Relaxed surfaces of Hf6O (P-31c)

Miller indices refer to the conventional cell with roughly a = 5.5 Å, c = 10.2 Å. A slab's termination, or an adsorbate's site, needn't be the most stable one. Unless it was free, the lattice is the bulk crystal's, which may come from another functional.

A (0001) slab (48 Hf and 8 O atoms), relaxed in r2SCAN:
56
Lattice="5.5505 0 0 0 9.6138 0 0 0 35.3819" pbc="T T F"
O 2.784 8.012 7.834
Hf 3.709 6.429 8.788
Hf 0.992 8.015 8.824
Hf 3.703 9.596 8.783
Hf 0.908 1.636 8.903
Hf 3.668 3.207 8.879
Hf 0.916 4.772 8.905
Hf 1.866 0.019 11.248
Hf 1.837 6.405 11.245
Hf 4.622 7.996 11.235
Hf 4.605 1.611 11.258
Hf 1.858 3.193 11.287
Hf 4.628 4.814 11.258
O 2.776 1.602 12.605
O 0 6.406 12.588
Hf 3.702 0.008 13.912
Hf 0.938 1.597 13.929
Hf 3.699 3.193 13.932
Hf 0.92 4.823 13.923
Hf 3.712 6.405 13.908
Hf 0.915 8.004 13.903
Hf 4.633 1.609 16.375
Hf 1.837 3.21 16.378
Hf 4.628 4.796 16.373
Hf 1.859 6.42 16.367
Hf 4.617 8.011 16.367
Hf 1.856 9.601 16.371
O 5.548 3.204 17.694
O 2.778 8.011 17.687
Hf 0.916 1.613 19.015
Hf 3.708 3.204 19.015
Hf 0.919 4.794 19.011
Hf 3.693 6.416 19.007
Hf 0.938 8.017 19.004
Hf 3.698 9.603 19.009
Hf 4.627 8 21.45
Hf 1.855 0.016 21.459
Hf 4.614 1.598 21.474
Hf 1.861 3.197 21.479
Hf 4.624 4.815 21.469
Hf 1.837 6.404 21.452
O 2.775 1.599 22.794
O 5.55 6.409 22.777
Hf 3.698 0.007 24.124
Hf 0.939 1.598 24.137
Hf 3.704 3.189 24.147
Hf 0.909 4.826 24.134
Hf 3.721 6.418 24.124
Hf 0.917 8 24.095
Hf 1.867 6.443 26.479
Hf 4.657 8.013 26.503
Hf 1.859 9.579 26.477
Hf 4.617 1.622 26.594
Hf 1.783 3.208 26.557
Hf 4.622 4.789 26.599
O 5.542 3.205 27.547

A (0001) slab (24 Hf and 4 O atoms), relaxed in r2SCAN with the first 14 atoms held:
28
Lattice="5.5505 0 0 -2.7753 4.8069 0 0 0 34.0617" pbc="T T F"
O 2.775 1.602 12.595
Hf 3.697 0.012 13.916
Hf 0.937 1.599 13.916
Hf 3.691 3.196 13.916
Hf -0.916 1.611 16.371
Hf 1.838 3.208 16.371
Hf -0.922 4.795 16.371
O 0 3.205 17.691
Hf 0.916 1.611 19.011
Hf -1.838 3.208 19.011
Hf 0.922 4.795 19.011
Hf 1.853 0.012 21.466
Hf 4.614 1.599 21.466
Hf 1.859 3.196 21.466
O 0 3.205 7.844
Hf 0.901 1.639 8.831
Hf -1.807 3.207 8.831
Hf 0.906 4.768 8.831
Hf 1.866 0.005 11.256
Hf 4.613 1.613 11.256
Hf 1.847 3.188 11.256
O 2.775 1.602 22.787
Hf 3.693 0.016 24.132
Hf 0.943 1.601 24.132
Hf 3.69 3.19 24.132
Hf -0.914 1.602 26.511
Hf 1.845 3.215 26.511
Hf -0.931 4.798 26.511

A (11-22) slab (60 Hf and 10 O atoms), relaxed in r2SCAN:
70
Lattice="9.6138 0 0 0 11.6045 0 0 0 25.1316" pbc="T T F"
O 8.012 3.566 7.544
O 6.409 9.369 7.544
Hf 0.001 1.988 7.624
Hf 3.192 1.951 7.572
Hf 6.399 2.01 7.602
Hf 1.615 7.754 7.572
Hf 4.806 7.79 7.624
Hf 8.021 7.812 7.602
Hf 3.205 5.191 7.908
Hf 1.602 10.994 7.908
Hf 6.455 5.169 7.956
Hf 9.588 5.154 7.952
Hf 4.833 10.956 7.952
Hf 7.966 10.971 7.956
Hf 1.607 3.282 9.928
Hf 4.805 3.286 9.915
Hf 8.015 3.3 9.942
Hf 0.002 9.088 9.915
Hf 3.199 9.085 9.928
Hf 6.405 9.102 9.942
O 3.209 4.892 10.135
O 1.598 10.694 10.135
Hf 0.002 0.673 10.328
Hf 3.203 0.679 10.298
Hf 6.41 0.675 10.314
Hf 1.604 6.481 10.298
Hf 4.805 6.475 10.328
Hf 8.011 6.477 10.314
Hf 3.206 4.608 12.368
Hf 6.425 4.633 12.407
Hf 9.601 4.624 12.407
Hf 1.601 10.41 12.368
Hf 4.819 10.427 12.407
Hf 7.995 10.436 12.407
O 6.403 0.417 12.566
O 8.018 6.22 12.566
Hf 4.819 2.013 12.725
Hf 7.995 2.004 12.724
Hf 6.425 7.806 12.724
Hf 9.601 7.815 12.725
Hf 1.601 2.029 12.764
Hf 3.206 7.831 12.764
Hf 0.002 0.162 14.804
Hf 3.203 0.156 14.834
Hf 6.41 0.16 14.817
Hf 1.604 5.958 14.834
Hf 4.805 5.964 14.804
Hf 8.011 5.963 14.817
O 1.598 1.746 14.997
O 3.209 7.548 14.997
Hf 6.405 3.337 15.19
Hf 0.002 3.352 15.217
Hf 3.199 3.355 15.203
Hf 8.015 9.139 15.19
Hf 1.607 9.157 15.203
Hf 4.805 9.154 15.217
Hf 1.602 1.446 17.223
Hf 4.833 1.483 17.179
Hf 7.966 1.468 17.175
Hf 3.205 7.248 17.223
Hf 6.455 7.27 17.175
Hf 9.588 7.285 17.179
Hf 4.806 4.649 17.507
Hf 8.021 4.627 17.53
Hf 6.399 10.429 17.53
Hf 0.001 10.452 17.507
O 6.409 3.071 17.588
Hf 1.615 4.686 17.56
O 8.012 8.873 17.588
Hf 3.192 10.488 17.56

A (2-1-12) slab (60 Hf and 10 O atoms), relaxed in r2SCAN:
70
Lattice="9.6138 0 0 0 11.6045 0 0 0 27.186" pbc="T T F"
O 3.2 2.116 7.806
Hf 3.207 0.202 8.447
Hf 6.428 0.202 8.631
Hf 9.564 0.178 8.63
Hf 1.544 6.046 8.595
Hf 4.813 6.041 8.623
Hf 7.974 6.041 8.598
Hf 1.599 2.865 8.899
Hf 4.787 2.889 8.912
Hf 7.995 2.883 8.981
Hf -0.001 8.643 9.049
Hf 6.401 8.679 9.005
Hf 3.178 8.64 9.07
O 7.999 0.893 9.986
O 6.408 6.675 9.993
Hf 3.144 4.69 10.817
Hf 0.001 4.694 10.894
Hf 6.38 4.651 10.944
Hf 1.607 10.526 10.879
Hf 4.792 10.49 10.888
Hf 8.009 10.451 10.948
Hf 3.221 1.629 11.393
Hf 6.425 1.617 11.4
Hf 9.588 1.631 11.374
Hf 1.588 7.388 11.371
Hf 4.833 7.395 11.402
Hf 7.988 7.396 11.399
O 1.601 5.361 12.403
O 3.207 11.192 12.368
Hf 1.589 3.341 13.336
Hf 3.193 9.147 13.311
Hf 4.821 3.342 13.379
Hf 7.999 3.335 13.39
Hf 6.42 9.144 13.387
Hf 9.602 9.143 13.361
Hf 1.615 0.305 13.797
Hf 4.793 0.298 13.807
Hf 0.012 6.101 13.825
Hf 3.193 6.101 13.799
Hf 8.025 0.299 13.85
Hf 6.421 6.098 13.875
O 6.407 4.053 14.818
O 8.012 9.883 14.783
Hf 0.026 2.009 15.812
Hf 3.189 2.023 15.786
Hf 6.393 2.011 15.793
Hf 1.626 7.848 15.787
Hf 4.781 7.849 15.784
Hf 8.025 7.856 15.815
Hf 1.605 4.793 16.238
Hf 3.234 10.594 16.242
Hf 8.007 4.718 16.307
Hf 4.822 4.755 16.298
Hf -0.001 10.55 16.292
Hf 6.47 10.554 16.369
O 1.615 2.747 17.2
O 3.206 8.569 17.193
Hf 0.001 6.602 18.137
Hf 6.435 6.604 18.116
Hf 1.619 0.757 18.205
Hf 3.212 6.566 18.181
Hf 4.827 0.75 18.274
Hf 8.015 0.775 18.287
Hf 3.186 3.438 18.555
Hf 0.049 3.461 18.557
Hf 1.64 9.203 18.588
Hf 4.801 9.203 18.563
Hf 8.07 9.199 18.591
Hf 6.406 3.437 18.739
O 6.414 1.524 19.38

A (11-23) slab (60 Hf and 10 O atoms), relaxed in r2SCAN with the first 24 atoms held:
70
Lattice="9.6138 0 0 -4.8069 13.1595 0 0 0 25.6363" pbc="T T F"
Hf -0.012 2.123 10.845
Hf 3.208 2.114 10.833
Hf 6.418 2.127 10.85
Hf -3.208 12.802 11.689
Hf 0.012 12.792 11.677
Hf 3.196 12.789 11.673
O 1.602 11.187 11.798
Hf -3.208 9.571 11.908
Hf 0.012 9.581 11.919
Hf 3.196 9.585 11.924
Hf 1.611 7.087 12.747
Hf -1.599 7.1 12.763
Hf 4.795 7.091 12.752
O 3.205 5.485 12.873
Hf 1.611 3.883 12.999
Hf 4.795 3.879 12.994
Hf 8.015 3.87 12.983
Hf 0.012 1.389 13.827
Hf 3.196 1.385 13.822
Hf 6.406 1.398 13.838
O -3.205 12.942 13.948
Hf -1.611 11.34 14.073
Hf 1.599 11.327 14.057
Hf 4.819 11.337 14.069
O 1.611 7.251 7.6
Hf 6.434 5.953 7.746
Hf -0.013 6.054 7.725
Hf 3.241 6.068 7.718
O 3.2 1.933 8.451
Hf 4.806 3.545 8.548
Hf 7.981 3.558 8.504
Hf 1.647 3.58 8.58
Hf 1.586 0.417 8.78
Hf 4.81 0.409 8.793
Hf 7.999 0.369 8.764
O -3.201 9.44 9.588
Hf 4.825 11.043 9.63
Hf -1.648 11.064 9.636
Hf 1.606 11.086 9.562
Hf 1.61 7.815 9.697
Hf -1.625 7.834 9.782
Hf 4.853 7.808 9.767
Hf -0.014 5.36 10.606
Hf 3.212 5.36 10.618
Hf 6.427 5.354 10.63
O 8.012 3.738 10.737
Hf -3.205 8.84 14.905
Hf -0.008 8.854 14.921
Hf 3.194 8.853 14.898
O -1.597 7.234 15.022
Hf -0.02 5.609 15.12
Hf 3.228 5.613 15.112
Hf 6.432 5.602 15.108
Hf 8.002 3.13 15.988
Hf 1.605 3.195 15.962
Hf 4.842 3.152 15.992
Hf 0.017 13.083 16.133
Hf 3.167 13.064 16.127
O 6.41 1.52 16.158
Hf -3.209 13.076 16.195
Hf 1.585 10.543 16.969
Hf -1.627 10.604 16.984
Hf 4.807 10.561 16.955
Hf -1.598 7.378 17.248
Hf 1.647 7.366 17.213
Hf 4.772 7.397 17.206
O 3.194 9.016 17.302
Hf -0.023 4.918 17.989
Hf 3.211 4.891 17.983
Hf 6.413 4.986 17.992
